Relaxed crystal structures

La3Zn4Ga4 (Immm), relaxed in r2SCAN:
{"group": "Immm", "cell": {"a": 4.369, "b": 4.36, "c": 25.231}, "sites": [["La", "2a", 0, 0, 0], ["La", "4j", 0.5, 0, 0.3479], ["Zn", "4i", 0, 0, 0.2503], ["Zn", "4j", 0.5, 0, 0.0967], ["Ga", "4i", 0, 0, 0.4499], ["Ga", "4j", 0.5, 0, 0.1952]]}

Tm2GaGe (P21/m), relaxed in r2SCAN:
{"group": "P2_1/m", "cell": {"a": 5.682, "b": 3.918, "c": 8.278, "beta": 107.48}, "sites": [["Tm", "2e", 0.2058, 0.25, 0.4283], ["Tm", "2e", 0.7098, 0.25, 0.9321], ["Ga", "2e", 0.6283, 0.25, 0.2908], ["Ge", "2e", 0.1302, 0.25, 0.7913]]}
